Relaxed point defects in Ti3Ge3Nb2 (I4/m)

Each is one defect in a periodic cell, named by the atoms that it adds and removes. Nearby atoms may have rearranged, and its site needn't be the most stable one. Unless it was free, the lattice is the bulk crystal's, which may come from another functional.

One interstitial He atom (Ge6HeNb4Ti6), relaxed in r2SCAN with the lattice free:
17
Lattice="0.0161 -0.0073 5.1702 5.0601 -5.0799 -7.7321 5.0036 5.045 -7.7449" pbc="T T T"
Ti 8.041 0.735 -10.288
Ge 6.717 1.655 -8.178
Ti 5.925 -2.785 -7.785
Nb 7.971 -0.77 -7.803
Ti 5.08 -0.044 -6.563
He 6.485 1.225 -5.94
Nb 4.335 -2.844 -5.212
Ge 6.771 -1.619 -5.23
Ge 3.474 1.621 -5.243
Nb 5.832 2.969 -5.168
Ge 5.151 -5.004 -3.875
Ti 5.058 -0.053 -3.913
Ge 3.491 -1.684 -2.669
Nb 2.306 0.785 -2.641
Ti 4.337 2.827 -2.635
Ti 2.333 -0.813 -0.078
Ge 0.141 0.045 1.201
